Relaxed structures from a DFT study of these cases:
- (1,3-cyclohexadiene)(p-cymene)ruthenium adsorbed on amorphous SiO2 with 4.1 OH per nm²
- the reaction O-H* + Ru(cymene)(chd) → O-Ru(cymene)(chd·H)* (Ru(cymene)(chd) = (1,3-cyclohexadiene)(p-cymene)ruthenium) on amorphous SiO2 with 4.1 OH per nm²
- the reaction O-H* + Ru(cymene)(chd) → O-Ru(chd)(cymene·H)* (Ru(cymene)(chd) = (1,3-cyclohexadiene)(p-cymene)ruthenium) on amorphous SiO2 with 4.1 OH per nm²
- the reaction Ru(cymene)(chd) → Ru(cymene)* + chd (with further changes of bonds; Ru(cymene)(chd) = (1,3-cyclohexadiene)(p-cymene)ruthenium) on amorphous SiO2 with 4.1 OH per nm²

They can include metastable forms and reference structures, such as a clean host or a free molecule. Learned potentials proposed many of the starting structures, and made any amorphous part.

A slab (H12O60Si29), relaxed in r2SCAN+rVV10 with the first 34 atoms held:
101
Lattice="12.0481 0 0 -0.1842 12.0409 0 0 0 32.5" pbc="T T F"
H 6.495 8.504 6
H 1.397 2.37 6.221
H 5.891 4.253 6.189
H 11.44 11.547 6.236
O 0.269 11.59 6.618
O 0.771 2.226 6.933
O 8.161 3.645 7.092
H 10.634 4.226 7.212
Si 6.606 3.958 7.436
Si 6.571 8.685 7.449
Si 0.771 0.764 7.654
O 7.192 10.182 7.744
H 2.94 4.14 7.884
Si 9.444 3.98 8.027
O 5.941 2.668 8.148
O 7.549 7.546 8.092
O 5.076 8.57 8.086
O 2.237 0.405 8.21
O 6.488 5.182 8.481
O 9.145 0.083 8.704
O 11.695 0.874 8.784
O 9.067 5.368 8.81
O 3.884 10.753 8.875
O 9.703 2.679 8.951
Si 7.654 6.183 8.968
Si 7.948 10.878 9
Si 3.326 0.06 9.346
Si 10.2 1.178 9.301
Si 4.285 9.267 9.312
O 8.806 9.659 9.647
O 2.968 8.441 9.835
O 6.863 11.426 10.101
O 5.329 9.28 10.562
O 2.308 11.819 10.685
Si 3.015 4.297 9.329
O 3.012 5.892 9.456
O 4.472 1.164 9.661
Si 5.362 2.516 9.668
O 4.387 3.75 9.988
O 1.811 3.586 10.153
O 7.315 6.422 10.531
Si 2.849 7.019 10.572
O 6.523 2.617 10.816
O 10.337 1.092 10.903
Si 9.2 9.467 11.214
O 1.408 6.782 11.276
O 11.731 3.27 11.538
O 10.683 9.994 11.502
O 4.138 7.025 11.571
Si 1.3 3.311 11.669
O 8.997 7.956 11.712
Si 7.106 11.483 11.702
O 9.039 3.18 11.761
Si 10.452 2.367 11.906
Si 4.961 8.397 11.91
Si 7.612 2.437 12.003
Si 7.653 7.076 11.964
Si 2.007 0.279 12.142
O 7.945 0.858 12.072
O 8.183 10.361 12.104
O 1.948 1.913 12.219
O 0.327 11.787 12.372
O 6.408 7.996 12.493
O 1.691 4.571 12.64
Si 1.171 6.121 12.748
O 5.859 11.297 12.715
O 3.968 9.253 12.85
Si 11.427 10.571 12.815
O 7.934 6.024 13.147
O 11.709 6.155 13.337
O 2.76 11.614 13.267
O 10.706 1.837 13.4
O 0.234 9.32 13.366
O 7.154 2.771 13.531
O 1.966 7.175 13.71
O 10.355 11.225 13.873
Si 3.357 10.264 13.957
Si 1.162 8.442 14.375
H 7.995 10.301 14.411
Si 5.953 11.23 14.36
Si 10.341 0.693 14.476
Si 8.262 6.396 14.715
O 9.699 7.164 14.726
Si 7.399 1.819 14.832
O 7.135 10.224 14.844
O 6.263 0.688 14.932
O 8.8 1.001 14.89
Si 11.197 6.573 14.854
O 2.278 9.488 14.887
O 4.567 10.671 14.937
H 7.01 8.23 15.168
O 7.111 7.293 15.388
O 0.142 7.748 15.421
O 8.521 5.053 15.572
O 11.326 0.776 15.752
H 7.853 4.387 15.805
O 11.251 5.294 15.839
H 10.363 4.934 15.996
H 11.507 1.636 16.136
O 7.228 2.824 16.103
H 7.063 2.442 16.967

A slab (C16H34O60RuSi29), relaxed in r2SCAN+rVV10 with the first 34 atoms held:
140
Lattice="12.0481 0 0 -0.1842 12.0409 0 0 0 32.5" pbc="T T F"
H 6.495 8.504 6
H 1.397 2.37 6.221
H 5.891 4.253 6.189
H 11.44 11.547 6.236
O 0.269 11.59 6.618
O 0.771 2.226 6.933
O 8.161 3.645 7.092
H 10.634 4.226 7.212
Si 6.606 3.958 7.436
Si 6.571 8.685 7.449
Si 0.771 0.764 7.654
O 7.192 10.182 7.744
H 2.94 4.14 7.884
Si 9.444 3.98 8.027
O 5.941 2.668 8.148
O 7.549 7.546 8.092
O 5.076 8.57 8.086
O 2.237 0.405 8.21
O 6.488 5.182 8.481
O 9.145 0.083 8.704
O 11.695 0.874 8.784
O 9.067 5.368 8.81
O 3.884 10.753 8.875
O 9.703 2.679 8.951
Si 7.654 6.183 8.968
Si 7.948 10.878 9
Si 3.326 0.06 9.346
Si 10.2 1.178 9.301
Si 4.285 9.267 9.312
O 8.806 9.659 9.647
O 2.968 8.441 9.835
O 6.863 11.426 10.101
O 5.329 9.28 10.562
O 2.308 11.819 10.685
Si 3.019 4.298 9.329
O 3.023 5.893 9.465
O 4.471 1.163 9.66
Si 5.367 2.513 9.669
O 4.385 3.744 9.991
O 1.806 3.598 10.148
O 7.307 6.425 10.529
Si 2.852 7.022 10.576
O 6.527 2.613 10.811
O 10.358 1.104 10.901
Si 9.191 9.464 11.215
O 1.409 6.79 11.278
O 11.724 3.296 11.539
O 10.678 9.984 11.498
O 4.131 7.037 11.588
Si 1.292 3.32 11.66
O 8.995 7.95 11.711
Si 7.113 11.494 11.705
O 9.037 3.187 11.775
Si 10.451 2.378 11.905
Si 4.966 8.405 11.915
O 7.988 0.859 12.025
Si 7.611 2.428 12.009
Si 7.652 7.071 11.963
Si 1.998 0.283 12.135
O 8.168 10.349 12.105
O 1.936 1.917 12.203
O 0.323 11.784 12.36
O 6.408 7.99 12.502
O 1.695 4.576 12.639
Si 1.172 6.125 12.746
O 5.874 11.354 12.74
Si 11.427 10.566 12.804
O 3.988 9.273 12.861
O 7.93 6.009 13.137
O 11.711 6.163 13.336
O 2.749 11.63 13.27
O 10.733 1.842 13.395
O 0.247 9.32 13.353
O 7.119 2.736 13.518
O 1.972 7.17 13.719
O 10.36 11.213 13.865
Si 3.365 10.287 13.959
Si 1.171 8.449 14.368
Si 5.956 11.293 14.39
Si 10.327 0.689 14.45
H 7.987 10.353 14.483
H 2.748 2.441 14.629
Si 8.276 6.344 14.706
O 9.688 7.171 14.713
O 8.778 0.961 14.814
Si 11.189 6.592 14.845
Si 7.408 1.872 14.898
O 2.29 9.492 14.886
O 7.11 10.251 14.874
O 4.557 10.72 14.946
O 6.253 0.735 14.996
H 1.235 3.202 15.131
H 6.994 8.157 15.146
H 3.038 4.858 15.294
H 4.898 3.398 15.377
O 7.116 7.232 15.403
O 0.143 7.761 15.417
C 2.222 2.884 15.476
O 8.557 5.012 15.548
O 11.305 0.779 15.74
H 7.984 4.19 15.737
O 11.23 5.319 15.844
H 10.33 4.945 15.931
H 11.574 1.654 16.031
O 7.39 2.879 16.112
C 2.985 4.072 16.059
H 2.086 2.104 16.232
C 4.458 3.66 16.344
H 5.745 5.507 16.323
H 4.516 1.474 16.863
H 9.713 2.981 16.864
C 5.304 4.746 16.958
H 1.228 4.902 16.988
H 9.068 0.808 17.215
C 4.627 2.475 17.264
C 2.247 4.632 17.268
H 2.732 5.524 17.669
C 9.615 2.782 17.933
Ru 6.617 3.14 18.082
H 2.186 3.888 18.068
C 9.08 1.357 18.153
H 8.948 4.859 18.308
C 5.308 4.96 18.324
H 10.615 2.903 18.367
C 8.703 3.825 18.531
C 4.562 2.65 18.648
H 7.153 0.433 18.734
C 7.692 1.377 18.75
H 5.731 5.869 18.74
H 9.741 0.796 18.824
C 4.916 3.913 19.22
H 4.388 1.811 19.315
C 7.98 3.565 19.709
C 7.427 2.253 19.834
H 7.709 4.347 20.41
H 6.759 2.007 20.651
C 4.793 4.164 20.688
H 3.794 4.555 20.905
H 5.514 4.906 21.034
H 4.919 3.251 21.27

A slab (H12O60Si29), relaxed in r2SCAN+rVV10 with the first 34 atoms held:
101
Lattice="12.0481 0 0 -0.1842 12.0409 0 0 0 32.5" pbc="T T F"
H 6.495 8.504 6
H 1.397 2.37 6.221
H 5.891 4.253 6.189
H 11.44 11.547 6.236
O 0.269 11.59 6.618
O 0.771 2.226 6.933
O 8.161 3.645 7.092
H 10.634 4.226 7.212
Si 6.606 3.958 7.436
Si 6.571 8.685 7.449
Si 0.771 0.764 7.654
O 7.192 10.182 7.744
H 2.94 4.14 7.884
Si 9.444 3.98 8.027
O 5.941 2.668 8.148
O 7.549 7.546 8.092
O 5.076 8.57 8.086
O 2.237 0.405 8.21
O 6.488 5.182 8.481
O 9.145 0.083 8.704
O 11.695 0.874 8.784
O 9.067 5.368 8.81
O 3.884 10.753 8.875
O 9.703 2.679 8.951
Si 7.654 6.183 8.968
Si 7.948 10.878 9
Si 3.326 0.06 9.346
Si 10.2 1.178 9.301
Si 4.285 9.267 9.312
O 8.806 9.659 9.647
O 2.968 8.441 9.835
O 6.863 11.426 10.101
O 5.329 9.28 10.562
O 2.308 11.819 10.685
Si 3.007 4.293 9.329
O 2.995 5.889 9.466
O 4.471 1.167 9.662
Si 5.363 2.52 9.669
O 4.38 3.752 9.985
O 1.803 3.577 10.148
O 7.34 6.417 10.543
Si 2.844 7.022 10.575
O 6.524 2.648 10.811
O 10.355 1.091 10.9
Si 9.193 9.482 11.218
O 1.402 6.794 11.288
O 10.685 9.994 11.486
O 11.739 3.263 11.564
O 4.128 7.03 11.579
O 9.056 3.193 11.749
Si 1.306 3.3 11.668
O 9.004 7.972 11.735
Si 7.106 11.502 11.707
Si 10.453 2.358 11.912
Si 4.958 8.401 11.91
O 7.966 0.879 12.005
Si 7.623 2.451 11.99
Si 7.661 7.089 11.973
Si 2.01 0.279 12.139
O 8.178 10.375 12.102
O 1.963 1.911 12.223
O 0.329 11.788 12.343
O 6.404 7.997 12.482
O 1.708 4.565 12.633
Si 1.169 6.103 12.742
O 5.861 11.366 12.737
Si 11.457 10.554 12.786
O 3.977 9.257 12.86
O 7.942 6.079 13.2
O 11.701 6.114 13.336
O 0.277 9.295 13.306
O 2.743 11.607 13.271
O 10.688 1.813 13.407
O 7.189 2.774 13.519
O 1.954 7.134 13.74
O 10.433 11.18 13.891
Si 3.356 10.268 13.962
Si 1.159 8.431 14.36
Si 5.917 11.358 14.39
Si 10.317 0.643 14.456
O 8.728 0.796 14.731
Si 7.459 1.838 14.845
Si 8.148 6.509 14.766
Si 11.296 6.438 14.902
O 2.281 9.467 14.885
O 7.131 10.4 14.909
O 4.551 10.718 14.936
H 8.001 10.817 14.878
O 6.206 0.817 14.958
O 9.73 6.722 14.986
H 7.282 8.685 15.009
O 7.278 7.747 15.273
O 0.102 7.757 15.395
O 7.616 5.299 15.737
O 11.196 0.782 15.803
O 11.643 5.17 15.853
H 7.695 3.7 16.016
O 7.647 2.73 16.151
H 11.095 1.583 16.321
H 0.418 5.192 16.342
H 6.918 5.607 16.322

A slab (C10H26O60RuSi29), relaxed in r2SCAN+rVV10 with the first 34 atoms held:
126
Lattice="12.0481 0 0 -0.1842 12.0409 0 0 0 32.5" pbc="T T F"
H 6.495 8.504 6
H 1.397 2.37 6.221
H 5.891 4.253 6.189
H 11.44 11.547 6.236
O 0.269 11.59 6.618
O 0.771 2.226 6.933
O 8.161 3.645 7.092
H 10.634 4.226 7.212
Si 6.606 3.958 7.436
Si 6.571 8.685 7.449
Si 0.771 0.764 7.654
O 7.192 10.182 7.744
H 2.94 4.14 7.884
Si 9.444 3.98 8.027
O 5.941 2.668 8.148
O 7.549 7.546 8.092
O 5.076 8.57 8.086
O 2.237 0.405 8.21
O 6.488 5.182 8.481
O 9.145 0.083 8.704
O 11.695 0.874 8.784
O 9.067 5.368 8.81
O 3.884 10.753 8.875
O 9.703 2.679 8.951
Si 7.654 6.183 8.968
Si 7.948 10.878 9
Si 3.326 0.06 9.346
Si 10.2 1.178 9.301
Si 4.285 9.267 9.312
O 8.806 9.659 9.647
O 2.968 8.441 9.835
O 6.863 11.426 10.101
O 5.329 9.28 10.562
O 2.308 11.819 10.685
Si 3.007 4.291 9.33
O 3.01 5.887 9.459
O 4.473 1.162 9.662
Si 5.363 2.515 9.665
O 4.375 3.74 9.993
O 1.794 3.586 10.149
O 7.319 6.423 10.533
Si 2.852 7.018 10.57
O 6.544 2.632 10.781
O 10.359 1.103 10.905
Si 9.199 9.475 11.215
O 1.411 6.786 11.278
O 10.686 10 11.499
O 11.743 3.265 11.602
O 4.14 7.023 11.571
Si 1.312 3.31 11.675
O 9.003 7.962 11.711
Si 7.11 11.497 11.703
O 9.051 3.177 11.804
Si 10.458 2.351 11.945
Si 4.97 8.394 11.907
O 7.966 0.87 12.026
Si 7.606 2.443 11.994
Si 7.666 7.076 11.964
Si 2.014 0.279 12.143
O 8.177 10.363 12.102
O 1.976 1.914 12.215
O 0.337 11.79 12.397
O 6.411 7.983 12.498
O 1.744 4.577 12.628
O 5.868 11.34 12.729
Si 1.203 6.122 12.751
O 3.981 9.254 12.846
Si 11.42 10.575 12.819
O 7.962 6.024 13.145
O 2.779 11.624 13.266
O 10.713 1.797 13.436
O 11.757 6.126 13.37
O 0.234 9.326 13.374
O 7.051 2.779 13.476
O 1.998 7.189 13.703
O 10.328 11.212 13.862
Si 3.383 10.272 13.951
Si 1.184 8.454 14.368
Si 5.951 11.307 14.379
Si 10.223 0.664 14.483
H 4.182 4.125 14.546
H 8.023 10.45 14.502
Si 8.335 6.385 14.703
O 9.76 7.172 14.712
O 8.671 0.996 14.775
H 1.576 3.349 14.801
O 6.157 0.772 14.943
H 3.525 1.793 14.887
Si 7.312 1.911 14.855
Si 11.248 6.571 14.881
O 2.297 9.503 14.882
O 7.145 10.317 14.878
O 4.585 10.67 14.937
H 1.041 1.665 14.955
H 7.137 8.268 15.124
O 7.202 7.332 15.366
O 0.193 7.753 15.434
C 1.571 2.476 15.452
C 4.177 4.241 15.625
O 8.598 5.058 15.564
H 5.339 6.089 15.596
H 8.025 4.269 15.743
C 2.993 2.035 15.813
O 11.06 0.669 15.865
O 11.302 5.323 15.9
H 10.414 4.946 16.033
O 7.301 2.881 16.11
C 4.827 5.366 16.22
H 2.304 12.014 16.165
H 1.015 2.743 16.355
C 3.675 3.225 16.429
H 10.93 1.405 16.466
C 2.965 0.796 16.698
H 3.968 0.476 16.984
Ru 5.814 3.777 17.182
H 2.374 0.967 17.601
C 4.79 5.612 17.63
H 6.222 7.196 17.603
C 3.843 3.371 17.85
C 5.374 6.863 18.199
H 4.619 7.655 18.183
H 6.964 4.088 18.27
C 4.272 4.584 18.447
H 3.591 2.541 18.498
H 5.694 6.713 19.229
H 4.332 4.665 19.524

A slab (C10H26O60RuSi29), relaxed in r2SCAN+rVV10 with the first 34 atoms held:
126
Lattice="12.0481 0 0 -0.1842 12.0409 0 0 0 32.5" pbc="T T F"
H 6.495 8.504 6
H 1.397 2.37 6.221
H 5.891 4.253 6.189
H 11.44 11.547 6.236
O 0.269 11.59 6.618
O 0.771 2.226 6.933
O 8.161 3.645 7.092
H 10.634 4.226 7.212
Si 6.606 3.958 7.436
Si 6.571 8.685 7.449
Si 0.771 0.764 7.654
O 7.192 10.182 7.744
H 2.94 4.14 7.884
Si 9.444 3.98 8.027
O 5.941 2.668 8.148
O 7.549 7.546 8.092
O 5.076 8.57 8.086
O 2.237 0.405 8.21
O 6.488 5.182 8.481
O 9.145 0.083 8.704
O 11.695 0.874 8.784
O 9.067 5.368 8.81
O 3.884 10.753 8.875
O 9.703 2.679 8.951
Si 7.654 6.183 8.968
Si 7.948 10.878 9
Si 3.326 0.06 9.346
Si 10.2 1.178 9.301
Si 4.285 9.267 9.312
O 8.806 9.659 9.647
O 2.968 8.441 9.835
O 6.863 11.426 10.101
O 5.329 9.28 10.562
O 2.308 11.819 10.685
Si 3.017 4.296 9.33
O 3.022 5.892 9.45
O 4.469 1.163 9.66
Si 5.363 2.513 9.663
O 4.384 3.745 9.992
O 1.809 3.597 10.159
O 7.319 6.429 10.531
Si 2.852 7.016 10.566
O 6.539 2.609 10.783
O 10.351 1.104 10.904
Si 9.195 9.474 11.218
O 1.408 6.773 11.264
O 10.67 10.024 11.517
O 11.737 3.28 11.557
O 4.138 7.02 11.572
Si 1.304 3.319 11.677
O 9.004 7.961 11.714
Si 7.107 11.491 11.702
O 9.035 3.184 11.773
Si 10.45 2.375 11.916
Si 4.97 8.39 11.905
Si 7.603 2.435 11.993
Si 7.667 7.07 11.968
Si 2.011 0.285 12.142
O 7.963 0.861 12.053
O 8.168 10.355 12.105
O 1.966 1.922 12.224
O 0.332 11.804 12.392
O 6.409 7.977 12.501
O 1.713 4.579 12.648
Si 1.176 6.128 12.742
O 5.858 11.314 12.715
O 3.971 9.247 12.84
Si 11.401 10.611 12.834
O 7.962 6.007 13.134
O 11.725 6.152 13.349
O 2.779 11.629 13.267
O 10.708 1.85 13.41
O 0.201 9.355 13.395
O 7.057 2.779 13.474
O 1.966 7.207 13.686
Si 3.376 10.268 13.943
O 10.328 11.273 13.885
H 4.217 4.644 14.42
Si 1.157 8.468 14.363
Si 5.965 11.272 14.363
Si 10.26 0.74 14.493
H 8.024 10.379 14.461
H 3.756 2.197 14.691
Si 8.318 6.307 14.712
O 9.724 7.138 14.736
O 6.202 0.737 14.915
O 8.724 1.088 14.861
Si 7.312 1.92 14.858
Si 11.227 6.568 14.873
O 2.285 9.506 14.876
O 7.153 10.285 14.865
O 4.588 10.655 14.926
H 7.068 8.117 15.203
H 4.495 6.871 15.343
C 3.985 4.25 15.404
O 7.152 7.178 15.414
O 0.17 7.755 15.429
O 8.641 4.942 15.495
C 3.725 2.849 15.557
O 11.192 0.81 15.813
H 7.999 4.238 15.78
O 11.32 5.308 15.876
H 10.444 4.896 15.982
H 3.581 0.348 16.083
O 7.164 2.916 16.094
C 4.021 6.643 16.297
H 3.025 7.093 16.306
H 11.09 1.577 16.381
C 3.889 5.169 16.498
C 3.62 2.305 16.831
Ru 5.454 3.737 16.823
H 1.329 0.798 17.007
C 3.506 0.822 17.062
H 4.613 7.097 17.09
H 6.429 4.855 17.447
H 5.616 0.531 17.514
C 2.14 0.482 17.662
C 3.738 4.615 17.789
H 1.87 11.444 17.804
C 4.641 0.277 17.931
C 3.732 3.208 17.947
H 4.382 11.231 17.988
H 2.009 0.96 18.637
H 3.78 5.257 18.659
H 4.589 0.666 18.95
H 3.768 2.801 18.951

A slab (C10H26O60RuSi29, net moment 2 μB), relaxed in r2SCAN+rVV10 with the first 34 atoms held:
126
Lattice="12.0481 0 0 -0.1842 12.0409 0 0 0 32.5" pbc="T T F"
H 6.495 8.504 6
H 1.397 2.37 6.221
H 5.891 4.253 6.189
H 11.44 11.547 6.236
O 0.269 11.591 6.618
O 0.771 2.226 6.933
O 8.161 3.645 7.092
H 10.633 4.226 7.212
Si 6.606 3.958 7.436
Si 6.571 8.685 7.449
Si 0.771 0.764 7.654
O 7.192 10.182 7.744
H 2.94 4.14 7.884
Si 9.444 3.98 8.027
O 5.941 2.668 8.148
O 7.549 7.546 8.092
O 5.076 8.57 8.086
O 2.237 0.405 8.21
O 6.488 5.182 8.481
O 9.145 0.083 8.704
O 11.695 0.874 8.784
O 9.067 5.368 8.81
O 3.884 10.753 8.875
O 9.703 2.679 8.951
Si 7.654 6.183 8.968
Si 7.948 10.878 9.001
Si 3.326 0.06 9.347
Si 10.2 1.178 9.301
Si 4.285 9.267 9.312
O 8.806 9.659 9.647
O 2.968 8.441 9.835
O 6.863 11.426 10.101
O 5.329 9.28 10.562
O 2.308 11.819 10.685
Si 3.011 4.288 9.327
O 2.994 5.885 9.441
O 4.469 1.166 9.661
Si 5.363 2.516 9.667
O 4.385 3.751 9.989
O 1.808 3.57 10.144
O 7.331 6.414 10.54
Si 2.842 7.014 10.553
O 6.53 2.617 10.802
O 10.338 1.092 10.904
Si 9.196 9.476 11.219
O 1.396 6.783 11.256
O 11.728 3.271 11.537
O 4.142 7.016 11.535
O 10.671 10.014 11.535
Si 1.297 3.301 11.661
O 9.004 7.962 11.719
Si 7.097 11.482 11.705
O 9.035 3.172 11.783
Si 10.452 2.361 11.917
Si 4.964 8.383 11.9
Si 7.599 2.434 12.01
Si 7.666 7.075 11.972
Si 2.01 0.27 12.145
O 7.936 0.856 12.074
O 8.174 10.36 12.104
O 1.94 1.902 12.21
O 0.339 11.772 12.411
O 6.405 7.974 12.492
O 1.699 4.574 12.613
Si 1.176 6.117 12.726
O 5.85 11.279 12.713
O 3.963 9.222 12.844
Si 11.395 10.595 12.859
O 7.969 6.043 13.173
O 2.778 11.597 13.257
O 10.733 1.839 13.407
O 11.726 6.112 13.355
O 0.162 9.327 13.447
O 7.092 2.787 13.508
H 4.053 5.829 13.538
H 4.147 2.853 13.725
O 1.952 7.198 13.673
H 5.556 4.984 13.849
Si 3.376 10.247 13.949
O 10.343 11.28 13.918
C 4.69 5.445 14.333
Si 1.158 8.444 14.381
Si 5.963 11.23 14.363
Si 10.29 0.76 14.525
H 8.038 10.385 14.487
C 3.769 3.126 14.706
Si 8.281 6.398 14.742
O 9.751 7.095 14.803
O 7.155 10.231 14.845
O 6.249 0.686 14.911
O 8.755 1.106 14.881
Si 7.321 1.879 14.857
H 5.036 6.291 14.926
Si 11.25 6.534 14.872
O 2.28 9.487 14.879
O 4.584 10.638 14.932
H 3.083 1.134 15.135
C 3.966 4.448 15.178
H 7.109 8.29 15.189
O 7.188 7.352 15.42
C 3.159 2.14 15.518
O 0.193 7.698 15.453
O 8.374 5.001 15.588
O 11.111 0.959 15.895
H 9.266 4.829 15.931
O 11.195 5.235 15.852
H 12.004 0.622 16.005
H 7.438 3.709 16.083
H -0.054 4.752 16.082
H 1.486 11.962 16.124
O 7.065 2.8 16.168
C 3.492 4.779 16.476
Ru 4.81 3.014 16.709
C 2.707 2.445 16.839
H 3.637 5.784 16.858
C 2.078 0 17.139
H 2.931 11.7 17.073
C 2.873 3.791 17.298
C 2.011 1.414 17.712
H 0.952 1.709 17.77
H 1.347 11.343 17.774
H 2.545 4.066 18.294
H 3.613 1.117 19.128
C 2.556 1.394 19.141
H 2.475 2.365 19.627
H 2.008 0.67 19.748

A slab (C10H26O60RuSi29, net moment 2 μB), relaxed in r2SCAN+rVV10 with the first 34 atoms held:
126
Lattice="12.0481 0 0 -0.1842 12.0409 0 0 0 32.5" pbc="T T F"
H 6.495 8.504 6
H 1.397 2.37 6.221
H 5.891 4.253 6.189
H 11.44 11.547 6.236
O 0.269 11.59 6.618
O 0.771 2.226 6.933
O 8.161 3.645 7.092
H 10.634 4.226 7.212
Si 6.606 3.958 7.436
Si 6.571 8.685 7.449
Si 0.771 0.764 7.654
O 7.192 10.182 7.744
H 2.94 4.14 7.884
Si 9.444 3.98 8.027
O 5.941 2.668 8.148
O 7.549 7.546 8.092
O 5.076 8.57 8.086
O 2.237 0.405 8.21
O 6.488 5.182 8.481
O 9.145 0.083 8.704
O 11.695 0.874 8.784
O 9.067 5.368 8.81
O 3.884 10.753 8.875
O 9.703 2.679 8.951
Si 7.654 6.183 8.968
Si 7.948 10.878 9.001
Si 3.326 0.06 9.347
Si 10.2 1.178 9.301
Si 4.285 9.267 9.312
O 8.806 9.659 9.647
O 2.968 8.441 9.835
O 6.863 11.426 10.101
O 5.329 9.28 10.562
O 2.308 11.819 10.685
Si 3.015 4.293 9.33
O 3.004 5.889 9.455
O 4.47 1.165 9.66
Si 5.365 2.514 9.67
O 4.387 3.75 9.99
O 1.809 3.586 10.151
O 7.323 6.414 10.537
Si 2.846 7.02 10.566
O 6.526 2.609 10.815
O 10.342 1.088 10.902
Si 9.202 9.464 11.212
O 1.404 6.79 11.275
O 11.72 3.274 11.526
O 10.689 9.984 11.494
O 4.139 7.03 11.556
Si 1.287 3.308 11.662
O 9.003 7.952 11.715
Si 7.108 11.478 11.705
O 9.036 3.171 11.776
Si 10.451 2.359 11.91
Si 4.964 8.396 11.908
Si 7.608 2.422 12.012
Si 7.66 7.072 11.968
Si 2.01 0.279 12.144
O 7.96 0.848 12.063
O 8.18 10.348 12.099
O 1.936 1.912 12.209
O 0.339 11.772 12.382
O 6.407 7.981 12.495
O 1.664 4.574 12.633
Si 1.171 6.127 12.743
O 5.869 11.295 12.728
Si 11.416 10.572 12.812
O 3.972 9.249 12.851
O 7.959 6.031 13.164
H 3.933 5.277 13.25
O 2.781 11.627 13.263
O 10.735 1.832 13.399
O 11.712 6.152 13.358
O 0.206 9.315 13.387
O 7.13 2.752 13.526
H 5.498 4.597 13.641
O 1.96 7.185 13.706
O 10.325 11.23 13.842
Si 3.379 10.277 13.953
H 4.006 2.462 14.093
C 4.638 5.121 14.065
H 4.972 6.1 14.413
Si 1.174 8.462 14.374
Si 5.977 11.231 14.378
Si 10.33 0.695 14.474
H 8.024 10.321 14.46
Si 8.269 6.393 14.729
O 9.721 7.133 14.787
O 7.148 10.2 14.845
O 8.81 1.053 14.89
Si 7.387 1.848 14.872
Si 11.23 6.597 14.864
O 2.286 9.508 14.878
O 4.584 10.667 14.94
O 6.296 0.676 14.955
C 3.773 2.946 15.037
C 4.032 4.334 15.185
H 7.048 8.238 15.201
O 7.137 7.296 15.41
O 0.173 7.758 15.444
O 8.438 4.999 15.571
O 11.328 0.694 15.738
H 9.33 4.892 15.941
O 11.206 5.309 15.87
H 3.149 1.096 15.976
H 7.606 3.704 16.045
C 3.292 2.162 16.118
O 7.229 2.796 16.178
H -0.011 4.982 16.229
H 11.394 1.449 16.326
C 3.757 4.941 16.44
H 3.968 5.996 16.58
Ru 5.092 3.229 16.86
C 3.048 2.756 17.395
C 3.264 4.163 17.531
H 0.915 0.923 17.585
H 3.042 12.021 17.953
H 0.471 2.541 18.19
C 1.047 1.634 18.402
H 3.094 4.635 18.492
C 2.536 1.951 18.569
C 3.325 0.664 18.8
H 4.385 0.884 18.931
H 0.635 1.18 19.306
H 2.656 2.584 19.455
H 2.958 0.145 19.688
